Relaxed structures from a DFT study of the ligand transfer O* + COF2 → O-COF* + F*, which hands F to a top In atom (originally bonded to 5 O) on bare bixbyite In2O3(111)

They can include metastable forms and reference structures, such as a clean host or a free molecule. Learned potentials proposed many of the starting structures, and made any amorphous part.

A slab (CF2In48O73), relaxed in r2SCAN+rVV10 with the first 40 atoms held:
124
Lattice="14.3236 0 0 -7.1618 12.4046 0 0 0 25" pbc="T T F"
O -0.072 6.263 6
O 1.769 9.211 6
O -1.705 9.331 6
O 3.417 6.011 6.369
O -3.668 6.436 6.37
O 0.243 12.359 6.369
O 10.505 0.03 6.508
O 8.788 2.981 6.468
O 1.933 3.287 6.508
O 5.347 3.3 6.468
O 7.343 6.12 6.468
O 9.039 9.083 6.508
In -0.003 8.268 6.784
In 6.966 1.944 6.857
In 9.152 5.06 6.857
In 5.36 5.396 6.857
In -1.804 5.543 6.966
In 3.259 8.071 6.965
In -1.463 11.191 6.966
In 10.611 2.016 7.104
In 3.6 2.203 7.105
In 1.517 5.307 7.093
In 7.267 8.181 7.105
In -3.327 8.433 7.094
In 1.802 11.065 7.093
In 0.326 2.225 7.333
In -5.4 11.005 7.333
In 5.066 11.575 7.333
O 1.904 0.682 7.372
O 12.775 1.308 7.37
O 6.798 10.41 7.373
O 5.116 0.781 7.595
O 11.085 4.04 7.595
O 5.277 7.579 7.595
O -0.346 4.232 7.854
O 3.665 9.989 7.854
O -3.326 10.585 7.854
O 1.596 7.308 8.069
O -1.633 7.364 8.07
O 0.03 10.133 8.069
O 8.793 5.187 8.936
O 7.201 2.197 8.957
O 5.448 5.057 8.962
O 10.531 1.826 9.211
O 3.483 2.367 9.242
O 7.486 8.212 9.231
O 1.96 11.641 9.332
O 1.936 4.855 9.37
O -3.907 8.311 9.394
O 0.286 1.972 9.464
O -5.574 11.127 9.481
O 5.28 11.676 9.475
In 10.532 3.995 9.739
In 2.035 0.828 9.79
In 5.372 1.277 9.791
In 5.591 7.134 9.757
In 6.85 10.217 9.833
In 12.557 1.342 9.898
In -0.006 4.111 9.97
In 7.161 4.164 9.968
In -3.553 10.331 9.984
In 3.562 10.351 9.991
In 8.72 1.174 10.103
In 1.736 6.911 10.122
In -2.044 7.4 10.111
In 0.292 10.476 10.117
In 3.789 4.273 10.2
In 8.966 6.988 10.189
O -0.297 6.246 10.466
O 1.844 9.003 10.509
O -1.564 9.507 10.478
O -1.943 3.391 10.598
O 5.172 9.035 10.583
O -3.254 12.374 10.6
O 10.829 5.875 10.694
O 3.796 6.444 10.725
O 6.837 0.053 10.825
O 5.519 3.121 10.977
O 8.864 3.306 10.95
O 7.099 6.099 10.993
O 1.572 0.918 11.834
O 12.656 0.93 11.949
O 7.154 10.52 11.882
O 9.246 0.841 12.083
O 0.344 3.997 12.086
O 3.466 10.659 12.114
O -3.688 10.178 12.205
O 9.247 7.539 12.339
O 3.25 4.198 12.379
O -1.912 7.468 12.475
In -0.314 5.977 12.607
O 1.528 6.96 12.593
In -1.718 9.504 12.617
O 0.281 10.257 12.591
In 2.082 9.103 12.653
In 10.731 6.042 12.827
In -3.941 12.274 12.758
In 7.493 0.051 12.937
In -1.549 2.914 12.901
In 3.715 6.223 12.856
In 5.348 9.586 12.857
In 1.797 2.72 12.976
In 9.036 2.902 13.041
In 8.638 9.477 13.009
In 5.24 3.151 13.074
In 7.358 6.324 13.093
In 10.956 0.138 13.179
In 7.104 12.392 13.16
O 7.076 2.106 13.432
O -1.934 4.941 13.444
O 3.819 8.204 13.441
O 3.696 1.771 13.501
O 8.987 4.996 13.465
O 5.556 5.242 13.466
O 6.928 8.305 13.588
O 10.903 2.252 13.705
O -5.464 11.354 13.93
O -1.708 11.843 13.903
O 0.091 1.983 13.961
O 5.396 11.405 13.975
F 1.875 11.947 14.331
O -1.887 9.818 14.825
C -1.767 11.046 14.891
F -1.696 11.595 16.084

A slab (CF2In48O73), relaxed in r2SCAN+rVV10 with the first 40 atoms held:
124
Lattice="14.3236 0 0 -7.1618 12.4046 0 0 0 25" pbc="T T F"
O -0.072 6.263 6
O 1.769 9.211 6
O -1.705 9.331 6
O 3.417 6.011 6.369
O -3.668 6.436 6.37
O 0.243 12.359 6.369
O 10.505 0.03 6.508
O 8.788 2.981 6.468
O 1.933 3.287 6.508
O 5.347 3.3 6.468
O 7.343 6.12 6.468
O 9.039 9.083 6.508
In -0.003 8.268 6.784
In 6.966 1.944 6.857
In 9.152 5.06 6.857
In 5.36 5.396 6.857
In -1.804 5.543 6.966
In 3.259 8.071 6.965
In -1.463 11.191 6.966
In 10.611 2.016 7.104
In 3.6 2.203 7.105
In 1.517 5.307 7.093
In 7.267 8.181 7.105
In -3.327 8.433 7.094
In 1.802 11.065 7.093
In 0.326 2.225 7.333
In -5.4 11.005 7.333
In 5.066 11.575 7.333
O 1.904 0.682 7.372
O 12.775 1.308 7.37
O 6.798 10.41 7.373
O 5.116 0.781 7.595
O 11.085 4.04 7.595
O 5.277 7.579 7.595
O -0.346 4.232 7.854
O 3.665 9.989 7.854
O -3.326 10.585 7.854
O 1.596 7.308 8.069
O -1.633 7.364 8.07
O 0.03 10.133 8.069
O 7.212 2.207 8.961
O 5.445 5.06 8.982
O 8.799 5.15 8.962
O 10.521 1.817 9.235
O 3.48 2.393 9.242
O 7.48 8.182 9.24
O 1.942 4.87 9.382
O -3.915 8.293 9.361
O 1.971 11.651 9.35
O 0.313 1.993 9.463
O -5.599 11.134 9.464
O 5.286 11.684 9.461
In 2.045 0.825 9.828
In 5.348 1.289 9.754
In 12.587 1.363 9.828
In 10.532 3.984 9.755
In 5.581 7.114 9.789
In 6.848 10.21 9.817
In 0.009 4.134 9.976
In 7.156 4.133 9.991
In -3.585 10.334 9.967
In 3.577 10.349 9.96
In 1.74 6.915 10.115
In -2.047 7.442 10.114
In 0.302 10.459 10.11
In 8.717 1.145 10.188
In 3.793 4.278 10.243
In 8.973 6.972 10.176
O -0.311 6.278 10.48
O 1.873 9.001 10.47
O -1.572 9.529 10.479
O -1.926 3.407 10.582
O 5.172 9.031 10.556
O -3.254 12.372 10.571
O 6.829 0.064 10.703
O 10.852 5.88 10.703
O 3.782 6.435 10.799
O 5.523 3.103 11.023
O 8.868 3.219 10.99
O 7.096 6.06 11.033
O 1.607 0.892 11.868
O 12.729 0.965 11.873
O 7.119 10.533 11.865
O 0.375 4.044 12.098
O -3.848 10.078 12.084
O 3.496 10.724 12.056
O 9.055 0.685 12.333
O 9.246 7.502 12.338
O 3.304 4.179 12.408
In -0.346 6.034 12.616
O 1.471 7.016 12.598
O -1.916 7.579 12.571
In 2.094 9.158 12.6
In -1.773 9.658 12.612
O 0.351 10.272 12.558
In 7.072 0.051 12.834
In 10.753 6.057 12.833
In 5.349 9.607 12.835
In -3.861 12.197 12.841
In -1.514 2.954 12.855
In 3.464 6.26 12.948
In 11.067 0.204 12.976
In 1.797 2.705 13.002
In 8.613 9.49 12.976
In 8.966 2.858 13.088
In 5.142 3.018 13.123
In 7.496 6.38 13.095
In 7.152 12.4 13.16
O -1.925 4.965 13.447
O 3.797 8.285 13.365
O -1.885 11.577 13.422
O 7 2.093 13.465
O 9.023 4.962 13.474
O 3.605 1.735 13.598
O 10.907 2.258 13.576
O 5.71 5.224 13.558
O 6.926 8.314 13.567
O 0.059 1.997 13.948
O -5.479 11.329 13.948
O 5.386 11.455 13.935
C 5.192 5.288 14.843
O 4.02 5.762 14.953
F 5.203 3.844 15.261
F 6.133 5.818 15.677

A slab (CF2In48O73), relaxed in r2SCAN+rVV10 with the first 40 atoms held:
124
Lattice="14.3236 0 0 -7.1618 12.4046 0 0 0 25" pbc="T T F"
O -0.072 6.263 6
O 1.769 9.211 6
O -1.705 9.331 6
O 3.417 6.011 6.369
O -3.668 6.436 6.37
O 0.243 12.359 6.369
O 10.505 0.03 6.508
O 8.788 2.981 6.468
O 1.933 3.287 6.508
O 5.347 3.3 6.468
O 7.343 6.12 6.468
O 9.039 9.083 6.508
In -0.003 8.268 6.784
In 6.966 1.944 6.857
In 9.152 5.06 6.857
In 5.36 5.396 6.857
In -1.804 5.543 6.966
In 3.259 8.071 6.965
In -1.463 11.191 6.966
In 10.611 2.016 7.104
In 3.6 2.203 7.105
In 1.517 5.307 7.093
In 7.267 8.181 7.105
In -3.327 8.433 7.094
In 1.802 11.065 7.093
In 0.326 2.225 7.333
In -5.4 11.005 7.333
In 5.066 11.575 7.333
O 1.904 0.682 7.372
O 12.775 1.308 7.37
O 6.798 10.41 7.373
O 5.116 0.781 7.595
O 11.085 4.04 7.595
O 5.277 7.579 7.595
O -0.346 4.232 7.854
O 3.665 9.989 7.854
O -3.326 10.585 7.854
O 1.596 7.308 8.069
O -1.633 7.364 8.07
O 0.03 10.133 8.069
O 7.212 2.207 8.961
O 5.445 5.06 8.982
O 8.799 5.15 8.962
O 10.521 1.817 9.235
O 3.48 2.393 9.242
O 7.48 8.182 9.24
O 1.971 11.651 9.35
O 1.943 4.87 9.382
O -3.915 8.293 9.362
O 0.313 1.993 9.463
O -5.598 11.134 9.464
O 5.286 11.684 9.461
In 2.046 0.825 9.828
In 5.348 1.289 9.753
In 12.588 1.363 9.828
In 10.532 3.983 9.755
In 5.581 7.114 9.789
In 6.848 10.21 9.817
In 0.009 4.134 9.976
In 7.157 4.133 9.991
In -3.584 10.333 9.967
In 3.577 10.35 9.96
In 1.74 6.915 10.115
In -2.047 7.443 10.115
In 0.302 10.459 10.109
In 8.717 1.145 10.188
In 3.793 4.278 10.243
In 8.973 6.972 10.176
O -0.31 6.278 10.479
O 1.872 9.001 10.47
O -1.572 9.53 10.479
O -1.925 3.407 10.581
O 5.172 9.031 10.556
O -3.254 12.372 10.571
O 6.829 0.064 10.704
O 10.852 5.88 10.702
O 3.782 6.435 10.799
O 5.524 3.103 11.023
O 8.868 3.219 10.99
O 7.097 6.06 11.033
O 1.607 0.892 11.868
O 12.729 0.965 11.873
O 7.12 10.533 11.865
O 0.375 4.044 12.098
O -3.848 10.078 12.084
O 3.496 10.725 12.055
O 9.055 0.685 12.333
O 9.247 7.502 12.338
O 3.304 4.179 12.407
In -0.346 6.034 12.615
O 1.472 7.016 12.598
O -1.916 7.579 12.564
In 2.094 9.158 12.6
In -1.773 9.659 12.612
O 0.351 10.272 12.561
In 7.072 0.051 12.834
In 10.753 6.057 12.832
In 5.35 9.608 12.834
In -3.861 12.197 12.841
In -1.513 2.954 12.856
In 3.465 6.26 12.948
In 11.067 0.204 12.977
In 1.798 2.706 13.002
In 8.613 9.49 12.976
In 8.965 2.858 13.088
In 5.142 3.018 13.121
In 7.497 6.381 13.095
In 7.152 12.4 13.16
O -1.925 4.966 13.447
O 3.797 8.285 13.365
O -1.885 11.578 13.422
O 7 2.093 13.465
O 9.024 4.962 13.474
O 3.606 1.735 13.598
O 10.907 2.258 13.576
O 5.709 5.225 13.555
O 6.926 8.314 13.567
O 0.059 1.997 13.949
O -5.479 11.329 13.948
O 5.386 11.455 13.934
C 5.192 5.288 14.842
O 4.02 5.763 14.953
F 5.203 3.846 15.261
F 6.135 5.819 15.674

A slab (CF2In48O73), relaxed in r2SCAN+rVV10 with the first 40 atoms held:
124
Lattice="14.3236 0 0 -7.1618 12.4046 0 0 0 25" pbc="T T F"
O -0.072 6.263 6
O 1.769 9.211 6
O -1.705 9.331 6
O 3.417 6.011 6.369
O -3.668 6.436 6.37
O 0.243 12.359 6.369
O 10.505 0.03 6.508
O 8.788 2.981 6.468
O 1.933 3.287 6.508
O 5.347 3.3 6.468
O 7.343 6.12 6.468
O 9.039 9.083 6.508
In -0.003 8.268 6.784
In 6.966 1.944 6.857
In 9.152 5.06 6.857
In 5.36 5.396 6.857
In -1.804 5.543 6.966
In 3.259 8.071 6.965
In -1.463 11.191 6.966
In 10.611 2.016 7.104
In 3.6 2.203 7.105
In 1.517 5.307 7.093
In 7.267 8.181 7.105
In -3.327 8.433 7.094
In 1.802 11.065 7.093
In 0.326 2.225 7.333
In -5.4 11.005 7.333
In 5.066 11.575 7.333
O 1.904 0.682 7.372
O 12.775 1.308 7.37
O 6.798 10.41 7.373
O 5.116 0.781 7.595
O 11.085 4.04 7.595
O 5.277 7.579 7.595
O -0.346 4.232 7.854
O 3.665 9.989 7.854
O -3.326 10.585 7.854
O 1.596 7.308 8.069
O -1.633 7.364 8.07
O 0.03 10.133 8.069
O 7.246 2.168 8.948
O 5.473 5.056 8.957
O 8.803 5.157 8.953
O 10.534 1.809 9.221
O 3.489 2.367 9.223
O 7.478 8.204 9.239
O 1.933 4.863 9.32
O -3.902 8.319 9.417
O 1.971 11.646 9.362
O 0.302 1.981 9.454
O -5.569 11.147 9.49
O 5.28 11.673 9.475
In 10.541 3.986 9.744
In 2.038 0.856 9.85
In 5.363 1.294 9.751
In 12.587 1.358 9.83
In 5.566 7.122 9.791
In 6.863 10.217 9.844
In 0.015 4.119 9.971
In 7.182 4.137 9.97
In -3.552 10.348 10
In 3.572 10.336 9.986
In 3.806 4.289 10.13
In 1.738 6.904 10.129
In -2.046 7.393 10.119
In 0.297 10.459 10.091
In 8.741 1.155 10.155
In 8.96 6.989 10.203
O -0.312 6.239 10.462
O 1.834 9.028 10.501
O -1.545 9.511 10.51
O -1.934 3.389 10.576
O 5.177 9.044 10.594
O -3.241 12.393 10.624
O 10.814 5.868 10.703
O 6.815 0.034 10.76
O 3.771 6.449 10.755
O 5.603 3.069 10.957
O 8.887 3.216 10.979
O 7.106 6.078 10.996
O 12.733 0.948 11.88
O 1.589 1 11.891
O 7.165 10.514 11.893
O 0.332 4.007 12.081
O 3.315 4.073 12.143
O 3.462 10.657 12.127
O -3.683 10.204 12.218
O 9.143 0.697 12.27
O 9.239 7.532 12.354
O 1.465 7.01 12.498
O -1.923 7.462 12.486
In -0.321 5.965 12.63
In 2.084 9.075 12.631
In -1.731 9.489 12.641
O 0.276 10.32 12.73
In 7.228 0.096 12.821
In 10.704 6.035 12.835
In -3.964 12.332 12.792
In -1.505 2.94 12.87
In 5.342 9.537 12.87
In 11.101 0.171 12.995
In 5.177 3.172 13.035
In 3.504 6.07 12.986
In 8.644 9.475 13.017
In 9.004 2.884 13.076
In 7.285 6.302 13.102
In -0.001 0.017 13.159
In 1.825 2.895 13.166
O -1.965 4.938 13.446
O 3.79 8.147 13.415
O 7.027 2.089 13.463
O 8.942 4.974 13.456
O 5.492 5.229 13.472
O 3.692 1.795 13.608
O 10.913 2.227 13.612
O 6.93 8.296 13.603
O 5.413 11.415 13.933
O 0.069 2 13.98
O -5.457 11.348 13.952
O -1.796 11.856 13.962
F 2.211 4.845 14.297
O -1.949 9.81 14.848
C -1.866 11.037 14.934
F -1.847 11.574 16.134

A slab (CF2In48O73), relaxed in r2SCAN+rVV10 with the first 40 atoms held:
124
Lattice="14.3236 0 0 -7.1618 12.4046 0 0 0 25" pbc="T T F"
O -0.072 6.263 6
O 1.769 9.211 6
O -1.705 9.331 6
O 3.417 6.011 6.369
O -3.668 6.436 6.37
O 0.243 12.359 6.369
O 10.505 0.03 6.508
O 8.788 2.981 6.468
O 1.933 3.287 6.508
O 5.347 3.3 6.468
O 7.343 6.12 6.468
O 9.039 9.083 6.508
In -0.003 8.268 6.784
In 6.966 1.944 6.857
In 9.152 5.06 6.857
In 5.36 5.396 6.857
In -1.804 5.543 6.966
In 3.259 8.071 6.965
In -1.463 11.191 6.966
In 10.611 2.016 7.104
In 3.6 2.203 7.105
In 1.517 5.307 7.093
In 7.267 8.181 7.105
In -3.327 8.433 7.094
In 1.802 11.065 7.093
In 0.326 2.225 7.333
In -5.4 11.005 7.333
In 5.066 11.575 7.333
O 1.904 0.682 7.372
O 12.775 1.308 7.37
O 6.798 10.41 7.373
O 5.116 0.781 7.595
O 11.085 4.04 7.595
O 5.277 7.579 7.595
O -0.346 4.232 7.854
O 3.665 9.989 7.854
O -3.326 10.585 7.854
O 1.596 7.308 8.069
O -1.633 7.364 8.07
O 0.03 10.133 8.069
O 7.246 2.168 8.948
O 5.474 5.056 8.957
O 8.803 5.157 8.953
O 10.533 1.809 9.221
O 3.489 2.368 9.223
O 7.478 8.204 9.239
O 1.933 4.863 9.32
O -3.902 8.319 9.417
O 1.971 11.645 9.362
O 0.302 1.98 9.455
O -5.569 11.147 9.49
O 5.281 11.673 9.475
In 10.541 3.986 9.745
In 2.038 0.856 9.85
In 5.362 1.294 9.75
In 12.587 1.358 9.83
In 5.567 7.122 9.792
In 6.863 10.217 9.844
In 0.015 4.119 9.971
In 7.182 4.137 9.971
In -3.552 10.348 9.999
In 3.572 10.336 9.986
In 3.806 4.289 10.131
In 1.738 6.904 10.128
In -2.046 7.393 10.119
In 0.297 10.459 10.092
In 8.741 1.155 10.154
In 8.96 6.989 10.203
O -0.312 6.239 10.463
O 1.834 9.027 10.501
O -1.545 9.511 10.51
O -1.934 3.389 10.575
O 5.177 9.043 10.594
O -3.241 12.393 10.623
O 10.814 5.868 10.703
O 6.814 0.035 10.759
O 3.771 6.448 10.755
O 5.603 3.069 10.958
O 8.888 3.216 10.979
O 7.107 6.078 10.996
O 12.733 0.948 11.88
O 1.589 0.999 11.891
O 7.164 10.513 11.893
O 0.332 4.007 12.081
O 3.315 4.072 12.144
O 3.462 10.657 12.126
O -3.682 10.206 12.219
O 9.143 0.697 12.27
O 9.239 7.534 12.353
O 1.466 7.009 12.498
O -1.923 7.462 12.487
In -0.32 5.964 12.631
In 2.084 9.074 12.631
In -1.731 9.489 12.642
O 0.277 10.32 12.728
In 7.228 0.097 12.82
In 10.705 6.036 12.835
In -3.964 12.331 12.792
In -1.505 2.94 12.87
In 5.342 9.537 12.87
In 11.1 0.171 12.995
In 5.177 3.172 13.036
In 3.504 6.07 12.986
In 8.644 9.475 13.017
In 9.005 2.885 13.077
In 7.284 6.302 13.102
In -0.001 0.017 13.159
In 1.824 2.894 13.166
O -1.964 4.938 13.446
O 3.79 8.146 13.415
O 7.028 2.092 13.462
O 8.943 4.975 13.456
O 5.492 5.228 13.473
O 3.692 1.794 13.607
O 10.913 2.227 13.612
O 6.93 8.296 13.603
O 5.413 11.415 13.933
O 0.069 1.999 13.98
O -5.458 11.347 13.952
O -1.79 11.86 13.961
F 2.209 4.845 14.297
O -1.944 9.816 14.85
C -1.852 11.042 14.935
F -1.811 11.581 16.134

A slab (CF2In48O73), relaxed in r2SCAN+rVV10 with the first 40 atoms held:
124
Lattice="14.3236 0 0 -7.1618 12.4046 0 0 0 25" pbc="T T F"
O -0.072 6.263 6
O 1.769 9.211 6
O -1.705 9.331 6
O 3.417 6.011 6.369
O -3.668 6.436 6.37
O 0.243 12.359 6.369
O 10.505 0.03 6.508
O 8.788 2.981 6.468
O 1.933 3.287 6.508
O 5.347 3.3 6.468
O 7.343 6.12 6.468
O 9.039 9.083 6.508
In -0.003 8.268 6.784
In 6.966 1.944 6.857
In 9.152 5.06 6.857
In 5.36 5.396 6.857
In -1.804 5.543 6.966
In 3.259 8.071 6.965
In -1.463 11.191 6.966
In 10.611 2.016 7.104
In 3.6 2.203 7.105
In 1.517 5.307 7.093
In 7.267 8.181 7.105
In -3.327 8.433 7.094
In 1.802 11.065 7.093
In 0.326 2.225 7.333
In -5.4 11.005 7.333
In 5.066 11.575 7.333
O 1.904 0.682 7.372
O 12.775 1.308 7.37
O 6.798 10.41 7.373
O 5.116 0.781 7.595
O 11.085 4.04 7.595
O 5.277 7.579 7.595
O -0.346 4.232 7.854
O 3.665 9.989 7.854
O -3.326 10.585 7.854
O 1.596 7.308 8.069
O -1.633 7.364 8.07
O 0.03 10.133 8.069
O 7.249 2.155 8.953
O 5.476 5.056 8.953
O 8.812 5.161 8.955
O 10.536 1.812 9.223
O 3.489 2.36 9.224
O 7.477 8.203 9.24
O 1.929 4.863 9.326
O -3.91 8.312 9.403
O 1.972 11.649 9.361
O 0.304 1.982 9.458
O -5.579 11.153 9.488
O 5.277 11.675 9.476
In 10.547 3.993 9.747
In 5.37 1.278 9.766
In 12.587 1.359 9.831
In 5.566 7.118 9.791
In 6.855 10.216 9.839
In 2.042 0.859 9.859
In 0.014 4.123 9.977
In 7.184 4.133 9.965
In -3.575 10.346 9.982
In 3.571 10.337 9.987
In 3.807 4.281 10.128
In 1.741 6.902 10.129
In -2.05 7.4 10.108
In 0.304 10.466 10.094
In 8.745 1.157 10.167
In 8.957 6.987 10.203
O -0.324 6.255 10.48
O 1.84 9.023 10.493
O -1.556 9.513 10.47
O -1.931 3.394 10.577
O 5.171 9.039 10.59
O -3.24 12.38 10.63
O 10.83 5.883 10.716
O 6.828 0.03 10.809
O 3.774 6.435 10.757
O 5.594 3.076 10.936
O 8.897 3.227 10.975
O 7.107 6.073 10.993
O 1.602 0.998 11.904
O 12.743 0.954 11.882
O 7.149 10.514 11.886
O 0.338 4.016 12.088
O 3.32 4.051 12.147
O 3.46 10.656 12.131
O -3.719 10.173 12.183
O 9.179 0.708 12.266
O 9.228 7.53 12.35
O 1.481 6.993 12.494
In -0.318 5.981 12.64
O -1.911 7.526 12.587
In 2.091 9.059 12.625
In -1.737 9.561 12.573
O 0.277 10.274 12.69
In 10.707 6.06 12.848
In -3.969 12.303 12.815
In 7.306 0.082 12.888
In -1.494 2.95 12.871
In 5.334 9.538 12.868
In 11.112 0.179 13.002
In 5.192 3.166 13.019
In 3.51 6.058 12.987
In 8.622 9.467 13.008
In 9.018 2.903 13.075
In 7.282 6.297 13.1
In -0.003 0.018 13.16
In 1.839 2.885 13.171
O 7.04 2.127 13.401
O -1.961 4.957 13.441
O 3.792 8.138 13.416
O 8.953 4.99 13.467
O 5.492 5.226 13.467
O 3.738 1.758 13.622
O 10.929 2.246 13.611
O 6.918 8.291 13.6
O -5.479 11.33 13.95
O 5.414 11.416 13.937
O -2 11.468 13.911
O 0.079 2.002 13.983
F 2.226 4.828 14.305
C -1.387 11.712 15.01
O -0.228 12.094 15.103
F -2.09 11.504 16.102

A slab (CF2In48O73), relaxed in r2SCAN+rVV10 with the first 40 atoms held:
124
Lattice="14.3236 0 0 -7.1618 12.4046 0 0 0 25" pbc="T T F"
O -0.072 6.263 6
O 1.769 9.211 6
O -1.705 9.331 6
O 3.417 6.011 6.369
O -3.668 6.436 6.37
O 0.243 12.359 6.369
O 10.505 0.03 6.508
O 8.788 2.981 6.468
O 1.933 3.287 6.508
O 5.347 3.3 6.468
O 7.343 6.12 6.468
O 9.039 9.083 6.508
In -0.003 8.268 6.784
In 6.966 1.944 6.857
In 9.152 5.06 6.857
In 5.36 5.396 6.857
In -1.804 5.543 6.966
In 3.259 8.071 6.965
In -1.463 11.191 6.966
In 10.611 2.016 7.104
In 3.6 2.203 7.105
In 1.517 5.307 7.093
In 7.267 8.181 7.105
In -3.327 8.433 7.094
In 1.802 11.065 7.093
In 0.326 2.225 7.333
In -5.4 11.005 7.333
In 5.066 11.575 7.333
O 1.904 0.682 7.372
O 12.775 1.308 7.37
O 6.798 10.41 7.373
O 5.116 0.781 7.595
O 11.085 4.04 7.595
O 5.277 7.579 7.595
O -0.346 4.232 7.854
O 3.665 9.989 7.854
O -3.326 10.585 7.854
O 1.596 7.308 8.069
O -1.633 7.364 8.07
O 0.03 10.133 8.069
O 7.22 2.201 8.958
O 5.453 5.047 8.954
O 8.815 5.148 8.974
O 10.51 1.826 9.238
O 3.476 2.391 9.231
O 7.491 8.193 9.238
O 1.938 4.867 9.36
O -3.915 8.285 9.371
O 1.979 11.63 9.366
O 0.306 1.987 9.461
O -5.601 11.145 9.463
O 5.29 11.673 9.474
In 5.593 7.13 9.739
In 2.047 0.828 9.822
In 5.343 1.287 9.753
In 12.581 1.357 9.82
In 10.537 4.009 9.78
In 6.871 10.211 9.875
In 0.007 4.131 9.965
In 7.155 4.132 9.97
In -3.592 10.335 9.974
In 3.587 10.33 9.976
In 1.739 6.91 10.113
In -2.045 7.446 10.122
In 0.297 10.44 10.121
In 8.712 1.13 10.161
In 3.792 4.283 10.189
In 8.971 6.974 10.212
O -0.306 6.276 10.467
O 1.878 8.993 10.486
O -1.581 9.541 10.494
O -1.929 3.399 10.567
O 5.189 9.025 10.591
O -3.254 12.382 10.575
O 6.831 0.063 10.699
O 3.8 6.455 10.708
O 10.84 5.899 10.785
O 5.516 3.114 10.99
O 8.86 3.219 11.01
O 7.065 6.059 10.985
O 1.624 0.929 11.861
O 12.711 0.964 11.874
O 7.164 10.502 11.926
O 0.363 4.035 12.074
O -3.872 10.086 12.066
O 3.502 10.676 12.098
O 9.04 0.63 12.326
O 3.243 4.233 12.353
O 9.1 7.402 12.369
O -1.842 7.607 12.55
In -0.309 6.023 12.6
O 1.551 6.962 12.577
In 2.09 9.104 12.62
In -1.823 9.675 12.648
O 0.344 10.254 12.586
In 7.036 0.041 12.826
In -1.529 2.97 12.834
In 3.683 6.255 12.839
In -3.855 12.254 12.848
In -3.519 6.264 12.946
In 5.374 9.624 12.878
In 11.071 0.18 12.981
In 1.796 2.73 12.986
In 7.229 6.444 13.05
In 8.939 2.713 13.051
In 5.162 3.208 13.085
In 0.002 0.008 13.156
In 8.699 9.479 13.151
O -1.942 4.974 13.377
O 3.827 8.238 13.43
O -1.907 11.603 13.433
O 6.966 2.113 13.475
F 8.796 4.864 13.452
O 5.529 5.296 13.486
O 3.662 1.846 13.578
O 10.878 2.253 13.576
O 6.916 8.373 13.698
O 0.048 2.023 13.931
O -5.466 11.427 13.956
O 5.391 11.478 13.959
O -4.002 8.889 14.696
O 10.425 6.667 15.051
C -3.963 7.864 15.395
F -3.975 8.053 16.719

A slab (CF2In48O73), relaxed in r2SCAN+rVV10 with the first 40 atoms held:
124
Lattice="14.3236 0 0 -7.1618 12.4046 0 0 0 25" pbc="T T F"
O -0.072 6.263 6
O 1.769 9.211 6
O -1.705 9.331 6
O 3.417 6.011 6.369
O -3.668 6.436 6.37
O 0.243 12.359 6.369
O 10.505 0.03 6.508
O 8.788 2.981 6.468
O 1.933 3.287 6.508
O 5.347 3.3 6.468
O 7.343 6.12 6.468
O 9.039 9.083 6.508
In -0.003 8.268 6.784
In 6.966 1.944 6.857
In 9.152 5.06 6.857
In 5.36 5.396 6.857
In -1.804 5.543 6.966
In 3.259 8.071 6.965
In -1.463 11.191 6.966
In 10.611 2.016 7.104
In 3.6 2.203 7.105
In 1.517 5.307 7.093
In 7.267 8.181 7.105
In -3.327 8.433 7.094
In 1.802 11.065 7.093
In 0.326 2.225 7.333
In -5.4 11.005 7.333
In 5.066 11.575 7.333
O 1.904 0.682 7.372
O 12.775 1.308 7.37
O 6.798 10.41 7.373
O 5.116 0.781 7.595
O 11.085 4.04 7.595
O 5.277 7.579 7.595
O -0.346 4.232 7.854
O 3.665 9.989 7.854
O -3.326 10.585 7.854
O 1.596 7.308 8.069
O -1.633 7.364 8.07
O 0.03 10.133 8.069
O 7.198 2.217 8.971
O 5.445 5.057 8.992
O 8.792 5.147 8.964
O 10.521 1.818 9.232
O 3.488 2.4 9.25
O 7.479 8.177 9.238
O 1.973 11.65 9.345
O 1.947 4.864 9.395
O -3.913 8.294 9.354
O 0.309 1.995 9.458
O -5.598 11.129 9.461
O 5.285 11.683 9.46
In 2.042 0.825 9.822
In 5.345 1.303 9.773
In 12.587 1.363 9.826
In 10.531 3.983 9.754
In 5.577 7.111 9.786
In 6.847 10.209 9.813
In 0.011 4.132 9.976
In 7.148 4.131 10.017
In -3.582 10.334 9.962
In 3.578 10.348 9.959
In 1.733 6.917 10.108
In -2.046 7.444 10.112
In 0.302 10.46 10.107
In 8.717 1.144 10.185
In 8.977 6.97 10.159
In 3.799 4.275 10.278
O -0.312 6.277 10.48
O 1.873 9.001 10.47
O -1.571 9.528 10.479
O -1.925 3.408 10.584
O 5.174 9.026 10.556
O -3.26 12.372 10.563
O 6.829 0.061 10.695
O 10.855 5.881 10.696
O 3.77 6.44 10.791
O 8.874 3.222 10.99
O 7.092 6.065 11.046
O 5.514 3.12 11.091
O 1.576 0.889 11.848
O 12.72 0.965 11.869
O 7.116 10.536 11.858
O 0.385 4.05 12.099
O -3.846 10.079 12.076
O 3.507 10.714 12.055
O 9.076 0.669 12.308
O 9.267 7.525 12.315
O 3.323 4.208 12.473
In -0.351 6.034 12.616
O 1.449 7.038 12.608
O -1.918 7.58 12.57
In 2.097 9.168 12.601
In -1.77 9.66 12.613
O 0.354 10.273 12.557
In 7.084 0.044 12.826
In 10.759 6.06 12.824
In 5.356 9.609 12.834
In -3.87 12.186 12.82
In -1.52 2.953 12.854
In 3.423 6.274 12.927
In 11.067 0.202 12.976
In 1.787 2.698 13.001
In 8.619 9.513 12.974
In 8.97 2.853 13.086
In 7.546 6.434 13.078
In 14.308 0 13.155
In 5.129 2.98 13.235
O 7.033 2.069 13.429
O -1.928 4.963 13.444
O 3.798 8.282 13.37
O -1.883 11.578 13.408
O 9.021 4.975 13.465
O 3.557 1.699 13.56
O 10.905 2.259 13.582
O 6.954 8.352 13.598
O 5.627 5.645 13.679
O 0.044 2 13.947
O -5.483 11.342 13.945
O 5.384 11.455 13.935
C 5.137 5.748 14.884
F 5.21 3.634 15.137
O 3.945 5.939 15.095
F 6.025 5.916 15.838
